Relaxed structures from a DFT study of interstitial H near the interface of amorphous HfO2 on amorphous In3GaZn2O8

They can include metastable forms and reference structures, such as a clean host or a free molecule. Learned potentials proposed many of the starting structures, and made any amorphous part.

A periodic cell (Ga10HHf40In30O160Zn20, charge -1), relaxed in HSE06:
261
Lattice="11 0 0 0 11 0 0 0 26.6804" pbc="T T T"
In 1.742 9.295 0.212
O 5.108 3.62 0.29
O 4.279 6.003 0.316
O 5.115 0.026 0.52
O 3.5 8.402 0.742
Ga 0.82 4.079 0.76
In 9.612 1.816 0.925
O 10.508 5.392 0.948
Zn 5.078 1.867 1.049
O 0.503 7.742 1.056
O 7.05 5.41 1.464
Zn 6.934 7.46 1.491
O 7.442 9.645 1.517
O 8.917 7.378 1.583
In 9.629 9.418 1.796
In 1.91 0.954 1.914
O 0.6 2.59 1.905
O 0.706 10.205 1.876
O 1.956 5.074 1.959
In 4.844 9.569 1.986
In 3.655 6.605 2.144
Zn 7.203 0.433 2.25
Zn 5.774 4.143 2.168
O 3.558 2.156 2.445
In 8.89 5.276 2.379
Ga 0.74 6.458 2.393
O 9.239 0.43 2.465
O 6.46 2.29 2.466
O 9.176 3.221 2.788
O 5.376 7.685 2.8
O 3.1 10.444 2.952
Zn 3.035 3.844 3.246
O 2.096 7.372 3.299
O 4.611 5.073 3.408
O 5.758 10.743 3.562
O 10.506 5.99 3.662
In 1.52 9.276 3.688
Zn 4.205 0.894 3.853
Zn 7.699 2.474 3.935
O 10.259 9.129 3.894
In 0.002 3.361 3.998
O 0.644 1.295 4.32
O 7.926 5.657 4.278
In 9.917 0.151 4.513
In 5.779 6.557 4.641
O 1.855 3.997 4.744
In 9.237 7.41 4.665
O 7.987 0.695 4.933
O 7.275 8.106 4.88
In 6.613 9.944 5.308
O 3.454 1.326 5.525
O 7.069 3.107 5.684
O 9.819 3.693 5.656
O 3.824 6.904 5.674
O 1.833 9.312 5.745
Ga 8.105 4.657 5.862
In 2.595 5.261 6.204
In 1.511 1.105 6.253
O 4.726 9.709 6.331
O 6.311 5.514 6.354
O 10.623 0.021 6.529
Ga 3.337 8.467 6.503
O 9.897 7.907 6.556
Ga 4.245 0.404 6.917
In 7.616 1.428 6.93
Zn 5.505 3.602 6.865
Zn 0.301 9.165 6.968
O 7.421 10.366 7.198
O 5.559 1.574 7.399
O 3.826 4.256 7.485
O 8.801 5.294 7.477
O 1.02 5.495 7.484
In 10.573 3.959 7.668
O 2.724 0.279 7.921
O 0.834 2.23 7.923
Ga 9.138 7.031 7.939
O 9.06 2.299 8.069
Zn 6.359 6.051 8.168
O 2.808 8.102 8.238
In 10.284 0.567 8.564
O 7.528 7.55 8.738
O 6.324 4.077 8.812
O 0.465 9.755 8.861
Zn 1.47 6.712 8.966
In 7.021 9.658 9.079
O 10.4 7.006 9.287
Zn 5.419 1.321 9.409
Zn 2.126 1.91 9.352
In 4.296 4.457 9.527
In 2.607 9.771 9.521
O 5.013 10.388 9.574
O 7.282 1.246 9.74
In 8.012 3.344 9.742
O 9.024 10.031 9.731
O 10.025 4.218 9.79
O 5.259 6.413 9.827
O 3.977 2.448 9.886
O 2.653 5.638 10.238
Ga 10.489 8.789 10.247
O 10.41 1.186 10.516
O 2.308 0.429 10.742
O 1.32 8.023 10.695
Ga 9.784 5.888 10.768
In 6.991 7.045 10.983
In 3.762 7.164 11.131
O 1.636 2.944 11.175
O 7.994 5.256 11.161
O 6.643 9.066 11.156
In 8.513 0.567 11.256
O 9.147 7.646 11.318
O 3.569 9.132 11.521
Ga 5.158 10.117 11.537
In 10.599 3.014 11.582
Zn 0.743 0.368 11.836
O 8.504 2.695 11.768
In 3.552 1.906 11.918
O 4.034 4.052 12.111
In 2.022 4.762 12.092
O 10.782 9.672 12.065
O 5.414 0.873 12.225
O 10.864 5.222 12.152
O 5.395 6.745 12.547
In 1.306 8.311 12.763
Zn 8.028 4.199 12.901
O 8.063 10.693 13.04
O 2.581 6.575 13.14
In 9.106 8.782 13.074
O 10.813 1.493 13.151
Ga 4.959 5.091 13.271
O 2.617 1.002 13.562
O 5.201 9.847 13.664
O 6.382 4.103 13.81
O 10.688 7.481 13.841
O 1.212 3.907 13.925
Zn 5.856 8.039 13.999
O 7.719 7.74 14.103
Hf 6.348 0.416 14.216
Hf 10.96 5.566 14.347
Zn 3.37 10.364 14.328
O 9.195 4.571 14.404
O 2.237 8.771 14.597
Zn 9.778 0.718 14.703
Hf 1.179 2.014 14.677
O 4.305 5.309 15.002
O 5.211 1.937 15.101
Hf 3.104 7.007 15.324
O 8.057 0.484 15.398
O 0.482 10.937 15.383
Zn 8.281 6.745 15.595
O 10.44 2.432 15.663
O 4.869 7.979 15.692
Hf 5.809 3.921 15.785
O 1.475 5.878 15.781
O 2.455 2.375 16.215
O 10.001 5.964 16.222
O 5.841 10.762 16.171
O 3.112 10.71 16.289
O 7.475 2.841 16.396
Hf 9.261 3.87 16.428
O 6.927 5.483 16.393
Hf 1.361 9.739 16.694
Hf 4.324 1.222 16.837
O 7.627 7.97 17.073
O 2.391 7.828 17.17
Hf 5.793 8.954 17.217
Hf 7.777 0.954 17.326
O 4.627 3.421 17.338
O 10.766 8.304 17.387
O 0.144 4.141 17.575
Hf 0.642 6.432 17.606
O 9.459 10.721 17.676
Hf 2.025 3.343 17.888
O 9.245 2.12 18.234
O 8.654 4.7 18.195
O 5.917 1.295 18.294
Hf 7.088 6.04 18.36
Hf 9.031 8.841 18.36
O 5.317 7.419 18.469
O 7.211 10.066 18.532
O 1.279 10.701 18.474
O 4.501 9.921 18.553
O 3.347 1.907 18.665
O 2.192 5.206 18.695
O 0.888 2.176 19.108
Hf 10.483 0.605 19.229
O 5.996 4.804 19.317
Hf 10.067 3.723 19.424
Hf 5.219 3.009 19.451
O 10.717 5.926 19.489
O 8.36 7.212 19.497
Hf 3.704 8.198 19.526
O 1.588 7.773 19.785
O 10.038 9.516 19.991
Hf 2.488 0.723 20.099
Hf 5.909 10.764 20.054
O 6.836 2.401 20.438
Hf 1.566 5.815 20.628
O 4.5 1.088 20.712
O 9.82 1.994 20.7
O 8.705 4.533 20.706
O 3.679 6.558 20.698
O 2.724 9.79 20.792
O 5.064 9.078 20.945
O 0.625 0.231 20.998
O 0.481 4.04 21.022
Hf 9.322 6.36 21.143
O 4.319 3.738 21.18
Hf 0.725 9.112 21.199
O 7.322 10.621 21.406
O 2.282 1.989 21.697
O 0.137 7.005 21.869
Hf 7.49 3.45 21.952
Hf 0.304 2.192 22.084
O 8.033 7.599 22.082
Hf 4.415 5.522 22.313
O 6.433 5.182 22.411
O 2.267 5.628 22.537
Hf 4.125 2.208 22.674
Hf 3.895 9.214 22.673
Hf 8.225 9.507 22.695
O 1.977 8.577 22.829
O 10.238 9.404 22.777
O 4.204 0.122 23.116
O 6.175 2.294 23.109
O 8.915 5.383 23.065
O 8.828 2.641 23.291
O 4.825 7.443 23.287
O 0.591 0.706 23.704
O 4.096 4.073 23.729
O 0.371 3.268 23.822
Hf 7.325 6.54 23.813
Hf 1.34 6.868 23.816
O 8.657 10.904 24.244
O 7.496 8.519 24.334
O 3.133 1.854 24.528
Hf 9.633 4.197 24.592
Hf 7.369 1.628 24.664
Hf 10.533 10.271 24.675
O 6.216 10.835 24.763
O 10.953 5.907 24.92
O 3.754 9.296 24.86
O 5.767 5.851 25.015
O 2.845 6.353 25.007
Hf 1.171 1.933 25.246
O 0.616 8.519 25.21
Hf 4.245 0.26 25.263
H 5.525 1.886 25.468
O 7.917 3.444 25.487
O 8.474 6.085 25.511
Hf 4.523 7.509 25.59
Hf 3.823 4.499 25.686
Hf 7.37 9.837 26.084
O 10.875 0.578 26.19
O 10.548 3.136 26.223
O 2.126 3.593 26.234
Zn 6.827 4.788 26.327
O 9.373 9.145 26.25
Hf 10.075 7.103 26.379
O 2.427 0.361 26.518
O 7.923 0.899 26.613
O 6.101 8.291 26.562

A periodic cell (Ga10HHf40In30O160Zn20, net moment 1 μB), relaxed in HSE06:
261
Lattice="11 0 0 0 11 0 0 0 26.6804" pbc="T T T"
O 4.353 5.709 0.326
In 1.734 9.235 0.306
O 5.19 10.885 0.406
Zn 6.044 1.633 0.7
O 3.507 8.259 0.677
Ga 0.792 4.083 0.753
O 10.445 5.375 0.854
In 9.663 1.815 0.986
O 0.374 7.787 1.124
O 6.995 5.226 1.442
O 8.832 7.333 1.539
Zn 6.898 7.386 1.477
O 7.426 9.695 1.483
In 9.65 9.372 1.79
In 1.988 0.988 1.906
O 0.598 2.574 1.864
O 1.907 5.097 1.939
O 0.746 10.241 1.894
In 4.87 9.539 1.992
In 3.671 6.511 2.103
Zn 5.844 4.025 2.439
In 8.881 5.268 2.361
Ga 0.746 6.496 2.435
O 9.286 0.381 2.47
O 3.573 2.221 2.454
O 6.501 2.223 2.476
Zn 7.328 0.237 2.707
O 5.38 7.628 2.743
O 9.201 3.212 2.757
O 3.158 10.431 2.886
O 2.146 7.41 3.233
Zn 2.995 3.818 3.301
O 4.598 5.044 3.44
O 10.491 5.97 3.643
In 1.573 9.305 3.722
O 5.732 10.655 3.656
Zn 4.251 0.952 3.793
O 10.271 9.083 3.874
Zn 7.815 2.498 3.963
In 0 3.375 4.027
O 7.894 5.625 4.246
O 0.656 1.326 4.33
In 9.979 0.104 4.545
In 5.754 6.554 4.667
In 9.235 7.393 4.692
O 1.83 4.041 4.779
O 8.006 0.655 4.878
O 7.259 8.075 4.875
In 6.6 9.877 5.431
O 3.471 1.293 5.493
O 7.056 3.094 5.657
O 9.779 3.691 5.658
O 3.83 6.901 5.696
O 1.856 9.272 5.774
Ga 8.079 4.665 5.871
In 1.528 1.166 6.267
In 2.593 5.27 6.256
O 6.308 5.494 6.366
O 4.739 9.685 6.434
O 10.662 0.028 6.551
O 9.891 7.932 6.572
Ga 3.348 8.447 6.564
Ga 4.243 0.411 6.913
In 7.628 1.437 6.912
Zn 5.497 3.588 6.888
Zn 0.32 9.168 6.995
O 7.486 10.38 7.234
O 5.572 1.567 7.401
O 3.819 4.239 7.514
O 8.796 5.318 7.475
O 1.005 5.517 7.509
In 10.559 3.976 7.681
O 2.729 0.316 7.929
O 0.836 2.264 7.94
Ga 9.143 7.052 7.959
O 9.057 2.304 8.078
Zn 6.382 6.05 8.18
O 2.831 8.094 8.306
In 10.292 0.571 8.578
O 6.331 4.077 8.821
O 7.529 7.569 8.753
O 0.484 9.758 8.89
Zn 1.459 6.718 9.002
In 7.035 9.684 9.118
O 10.4 7.018 9.31
Zn 5.421 1.327 9.412
Zn 2.133 1.942 9.367
In 2.62 9.81 9.528
In 4.306 4.465 9.551
O 5.003 10.395 9.601
O 7.282 1.232 9.758
In 8.012 3.342 9.756
O 10.023 4.233 9.806
O 5.269 6.418 9.828
O 9.044 10.035 9.765
O 3.989 2.458 9.907
O 2.662 5.65 10.266
Ga 10.506 8.794 10.279
O 10.425 1.199 10.527
O 1.319 8.009 10.744
O 2.318 0.455 10.758
Ga 9.79 5.901 10.793
In 6.998 7.056 10.988
In 3.767 7.208 11.085
O 1.648 2.969 11.204
O 7.998 5.269 11.177
O 6.633 9.071 11.182
In 8.531 0.58 11.269
O 9.156 7.658 11.345
In 10.609 3.032 11.578
O 3.557 9.152 11.576
Ga 5.152 10.134 11.551
Zn 0.754 0.381 11.849
O 8.514 2.704 11.782
In 3.559 1.922 11.934
O 4.035 4.061 12.133
In 2.031 4.791 12.12
O 10.802 9.686 12.107
O 5.42 0.884 12.249
O 10.87 5.234 12.185
O 5.376 6.757 12.54
In 1.32 8.322 12.806
Zn 8.048 4.216 12.907
O 8.062 10.699 13.042
In 9.115 8.794 13.093
O 10.83 1.521 13.162
O 2.564 6.588 13.229
Ga 4.973 5.104 13.27
O 2.621 1.011 13.579
O 5.203 9.861 13.695
O 6.393 4.109 13.805
O 10.692 7.5 13.887
O 1.237 3.943 13.972
Zn 5.862 8.048 13.971
O 7.72 7.746 14.109
Hf 6.362 0.42 14.207
Zn 3.374 10.371 14.334
O 9.193 4.618 14.426
Hf 10.978 5.59 14.381
Zn 9.789 0.746 14.691
Hf 1.194 2.044 14.681
O 2.224 8.777 14.689
O 4.322 5.304 15.015
O 5.214 1.933 15.104
Hf 3.135 6.988 15.345
O 8.079 0.468 15.39
O 0.489 10.966 15.403
Zn 8.291 6.715 15.567
O 10.445 2.454 15.664
O 4.889 7.982 15.675
Hf 5.822 3.902 15.769
O 1.489 5.921 15.85
O 2.468 2.382 16.234
O 5.878 10.781 16.203
O 10.009 5.959 16.268
O 3.127 10.727 16.297
O 7.483 2.817 16.392
Hf 9.254 3.872 16.432
O 6.953 5.454 16.39
Hf 1.376 9.746 16.657
Hf 4.346 1.221 16.847
O 7.638 7.943 17.067
Hf 5.812 8.941 17.196
Hf 7.78 0.924 17.31
O 4.666 3.404 17.349
O 2.507 7.835 17.303
O 10.803 8.302 17.382
O 0.139 4.122 17.605
Hf 0.642 6.429 17.654
O 9.465 10.69 17.664
Hf 2.018 3.324 17.906
O 9.25 2.085 18.233
O 8.631 4.659 18.22
O 5.949 1.285 18.338
Hf 7.078 6.028 18.347
Hf 9.04 8.815 18.335
O 5.306 7.397 18.428
O 4.495 9.903 18.53
O 7.222 10.028 18.533
O 1.294 10.674 18.474
O 3.365 1.901 18.68
O 2.183 5.188 18.722
O 0.902 2.137 19.116
Hf 10.488 0.571 19.211
O 5.977 4.821 19.341
Hf 3.595 8.15 19.343
Hf 5.234 3.007 19.439
Hf 10.052 3.679 19.422
O 10.685 5.882 19.515
O 8.354 7.192 19.491
O 1.483 7.722 19.753
O 10.01 9.494 20.002
Hf 5.904 10.705 20.032
Hf 2.495 0.675 20.071
O 6.802 2.467 20.548
Hf 1.526 5.781 20.633
O 4.511 1.045 20.722
O 9.832 1.938 20.678
O 8.719 4.508 20.723
O 3.614 6.589 20.652
O 2.723 9.71 20.726
O 5.097 9.044 20.907
O 0.639 0.19 20.994
O 0.48 3.993 21.035
O 4.267 3.699 21.139
Hf 9.307 6.349 21.126
Hf 0.708 9.087 21.181
O 7.329 10.677 21.399
O 2.291 1.922 21.709
O 0.109 6.978 21.898
Hf 7.487 3.537 21.991
Hf 0.298 2.143 22.068
O 8.044 7.623 22.076
Hf 4.38 5.502 22.2
O 6.395 5.24 22.354
O 2.258 5.647 22.538
Hf 4.124 2.149 22.62
Hf 3.921 9.135 22.566
Hf 8.227 9.53 22.645
O 1.971 8.575 22.818
O 10.245 9.385 22.8
O 4.212 0.036 23.095
O 8.83 5.369 23.064
O 8.959 2.613 23.195
O 6.199 2.415 23.315
O 4.813 7.364 23.253
O 4.037 4.06 23.635
O 0.579 0.679 23.716
O 0.451 3.256 23.801
Hf 7.232 6.617 23.753
Hf 1.33 6.892 23.795
O 7.256 8.676 24.229
O 8.658 10.896 24.237
O 3.189 1.818 24.516
Hf 9.75 4.213 24.513
Hf 7.64 1.673 24.563
Hf 10.536 10.221 24.699
O 3.805 9.196 24.813
O 6.171 0.243 24.881
O 10.914 5.93 24.873
O 5.749 5.807 24.983
O 2.814 6.295 25.037
Hf 4.136 0.118 25.221
H 5.552 2.881 25.192
Hf 1.16 1.889 25.251
O 0.61 8.495 25.257
O 8.008 3.533 25.365
O 8.381 6.278 25.461
Hf 3.729 4.444 25.565
Hf 4.515 7.412 25.592
O 5.292 3.045 26.118
Hf 7.24 9.881 26.089
O 10.837 0.56 26.189
O 10.562 3.104 26.165
O 2.122 3.538 26.25
O 9.274 9.155 26.205
Zn 6.964 4.915 26.252
Hf 10.014 7.109 26.363
O 2.411 0.277 26.464
O 6.113 8.222 26.525
O 7.877 1.088 26.603

A periodic cell (Ga10Hf40In30O160Zn20), relaxed in r2SCAN:
260
Lattice="11 0 0 0 11 0 0 0 26.6804" pbc="T T T"
O 4.306 5.756 0.336
In 1.72 9.268 0.307
O 5.191 10.863 0.401
Zn 6.041 1.612 0.662
Ga 0.813 4.114 0.747
O 3.482 8.277 0.714
O 10.465 5.412 0.895
In 9.638 1.837 0.972
O 0.337 7.834 1.149
O 6.952 5.231 1.438
Zn 6.857 7.309 1.426
O 7.405 9.709 1.495
O 8.8 7.333 1.57
In 9.616 9.378 1.79
O 0.56 2.625 1.891
O 0.725 10.276 1.914
In 1.955 1.022 1.958
Zn 5.569 3.919 2.031
O 1.887 5.09 1.999
In 4.879 9.519 1.989
In 3.627 6.517 2.127
In 8.826 5.257 2.345
Ga 0.696 6.496 2.421
O 9.27 0.394 2.47
O 6.402 2.15 2.522
O 3.545 2.265 2.466
Zn 7.299 0.272 2.684
O 9.132 3.201 2.756
O 5.373 7.605 2.752
O 3.164 10.455 2.888
O 2.089 7.398 3.271
Zn 2.982 3.832 3.371
O 4.602 4.993 3.372
Zn 4.322 0.995 3.738
O 10.477 5.921 3.66
In 1.566 9.323 3.701
O 5.729 10.626 3.663
Zn 7.683 2.547 3.929
O 10.256 9.094 3.884
In 10.969 3.408 3.984
O 0.671 1.321 4.271
O 7.893 5.613 4.259
In 9.959 0.138 4.524
In 5.775 6.481 4.603
In 9.234 7.38 4.682
O 7.981 0.664 4.875
O 1.809 3.953 4.859
O 7.261 8.047 4.884
O 3.504 1.311 5.444
In 6.61 9.862 5.419
O 7.04 3.093 5.672
O 9.772 3.666 5.653
O 3.835 6.885 5.656
O 1.861 9.282 5.755
Ga 8.075 4.654 5.877
In 1.547 1.244 6.215
In 2.597 5.275 6.264
O 6.289 5.485 6.369
O 4.745 9.675 6.433
O 10.678 0.06 6.516
Ga 3.354 8.435 6.525
O 9.896 7.956 6.56
Ga 4.239 0.411 6.873
In 7.634 1.428 6.907
Zn 5.484 3.578 6.887
Zn 0.33 9.188 6.969
O 7.512 10.361 7.223
O 5.571 1.552 7.397
O 3.803 4.21 7.524
O 8.8 5.333 7.464
O 0.99 5.551 7.493
In 10.559 3.992 7.674
O 2.72 0.34 7.889
O 0.842 2.285 7.927
Ga 9.135 7.076 7.945
O 9.056 2.318 8.078
Zn 6.36 6.068 8.17
O 2.834 8.085 8.267
In 10.312 0.582 8.557
O 7.521 7.577 8.745
O 6.328 4.076 8.805
O 0.499 9.765 8.857
Zn 1.456 6.735 8.989
In 7.026 9.704 9.116
Zn 2.137 1.948 9.345
O 10.398 7.029 9.293
Zn 5.41 1.308 9.403
In 2.643 9.815 9.495
In 4.313 4.463 9.573
O 4.957 10.379 9.605
O 7.273 1.175 9.726
O 9.06 10.028 9.744
In 8.005 3.341 9.755
O 10.031 4.24 9.8
O 5.272 6.433 9.821
O 3.991 2.442 9.889
O 2.648 5.653 10.239
Ga 10.514 8.801 10.257
O 10.433 1.209 10.512
O 2.314 0.459 10.731
O 1.333 8.017 10.707
Ga 9.79 5.908 10.782
In 7.007 7.072 10.999
In 3.757 7.211 11.091
O 1.657 2.969 11.19
O 7.995 5.26 11.168
O 6.642 9.102 11.182
In 8.541 0.561 11.264
O 9.158 7.661 11.341
In 10.607 3.038 11.586
O 3.534 9.162 11.614
Ga 5.142 10.135 11.575
Zn 0.767 0.389 11.839
O 8.494 2.691 11.773
In 3.561 1.924 11.929
O 4.062 4.082 12.085
In 2.033 4.798 12.11
O 10.809 9.698 12.078
O 5.432 0.896 12.245
O 10.868 5.243 12.177
O 5.39 6.777 12.537
In 1.357 8.361 12.784
Zn 8.055 4.219 12.902
O 10.821 1.511 13.149
In 9.137 8.796 13.107
O 8.083 10.703 13.061
O 2.582 6.598 13.199
Ga 4.989 5.114 13.257
O 2.611 0.998 13.568
O 5.214 9.859 13.684
O 6.402 4.111 13.803
O 10.722 7.516 13.877
O 1.235 3.937 13.961
Zn 5.874 8.051 13.988
O 7.726 7.705 14.077
Hf 6.363 0.432 14.22
Zn 3.386 10.374 14.333
O 9.204 4.608 14.412
Hf 10.985 5.602 14.378
Zn 9.779 0.722 14.671
Hf 1.185 2.039 14.684
O 2.244 8.781 14.683
O 4.317 5.306 14.994
O 5.205 1.944 15.099
Hf 3.145 7 15.345
O 8.079 0.472 15.405
O 0.482 10.95 15.383
Zn 8.294 6.72 15.571
O 10.435 2.436 15.658
O 4.904 7.985 15.681
Hf 5.815 3.915 15.772
O 1.498 5.924 15.839
O 2.465 2.378 16.225
O 5.86 10.774 16.182
O 10.01 5.97 16.256
O 3.123 10.727 16.289
O 7.482 2.833 16.388
Hf 9.265 3.874 16.425
O 6.937 5.478 16.384
Hf 1.371 9.749 16.665
Hf 4.342 1.215 16.846
O 7.652 7.965 17.049
Hf 5.822 8.952 17.204
Hf 7.796 0.946 17.325
O 4.637 3.434 17.347
O 2.515 7.841 17.296
O 10.811 8.309 17.375
O 0.159 4.131 17.585
Hf 0.659 6.438 17.658
O 9.489 10.705 17.661
Hf 2.046 3.337 17.903
O 9.262 2.107 18.226
O 8.639 4.673 18.208
O 5.945 1.297 18.311
Hf 7.085 6.039 18.347
Hf 9.052 8.829 18.334
O 5.314 7.407 18.436
O 4.501 9.922 18.532
O 7.237 10.05 18.531
O 1.306 10.685 18.475
O 3.371 1.892 18.678
O 2.202 5.202 18.726
O 0.914 2.159 19.117
Hf 10.505 0.585 19.216
O 5.985 4.833 19.343
Hf 5.236 3.018 19.434
Hf 10.072 3.7 19.417
Hf 3.604 8.166 19.355
O 10.695 5.891 19.501
O 8.357 7.21 19.488
O 1.491 7.739 19.742
O 10.02 9.501 20.005
Hf 5.92 10.727 20.043
Hf 2.514 0.69 20.096
O 6.847 2.466 20.471
Hf 1.535 5.796 20.641
O 4.532 1.064 20.733
O 9.837 1.956 20.677
O 8.737 4.532 20.714
O 3.627 6.614 20.672
O 2.733 9.721 20.736
O 5.113 9.071 20.922
O 0.646 0.203 21.008
O 0.49 4.006 21.041
O 4.289 3.709 21.141
Hf 9.308 6.376 21.136
Hf 0.716 9.091 21.194
O 7.349 10.705 21.404
O 2.304 1.943 21.727
Hf 7.498 3.525 21.948
O 0.112 6.996 21.884
Hf 0.305 2.158 22.077
O 8.03 7.639 22.08
Hf 4.392 5.508 22.225
O 6.41 5.229 22.357
O 2.258 5.636 22.541
Hf 3.925 9.137 22.586
Hf 4.149 2.174 22.652
Hf 8.23 9.544 22.655
O 1.982 8.563 22.823
O 10.249 9.407 22.807
O 4.16 0.051 23.114
O 8.849 5.401 23.071
O 6.218 2.373 23.202
O 8.966 2.626 23.178
O 4.845 7.368 23.265
O 4.068 4.063 23.646
O 0.625 0.688 23.741
O 0.465 3.268 23.81
Hf 7.223 6.62 23.775
Hf 1.357 6.876 23.831
O 7.261 8.689 24.246
O 8.655 10.933 24.237
Hf 7.592 1.699 24.544
Hf 9.749 4.219 24.498
O 3.266 1.889 24.603
Hf 10.532 10.253 24.704
O 3.783 9.189 24.833
O 6.15 0.252 24.876
O 10.91 5.935 24.896
O 5.741 5.782 24.996
O 2.811 6.29 25.038
Hf 4.125 0.115 25.241
Hf 1.18 1.922 25.279
O 0.594 8.515 25.264
O 8.02 3.526 25.356
O 8.364 6.289 25.487
Hf 3.894 4.292 25.633
Hf 4.477 7.374 25.604
Hf 7.217 9.884 26.094
O 10.833 0.593 26.208
O 10.574 3.143 26.178
O 9.258 9.174 26.221
O 2.151 3.555 26.277
Zn 6.889 4.793 26.259
Hf 9.995 7.121 26.357
O 2.402 0.307 26.485
O 6.088 8.223 26.537
O 7.865 1.089 26.602
O 5.32 3.253 26.622
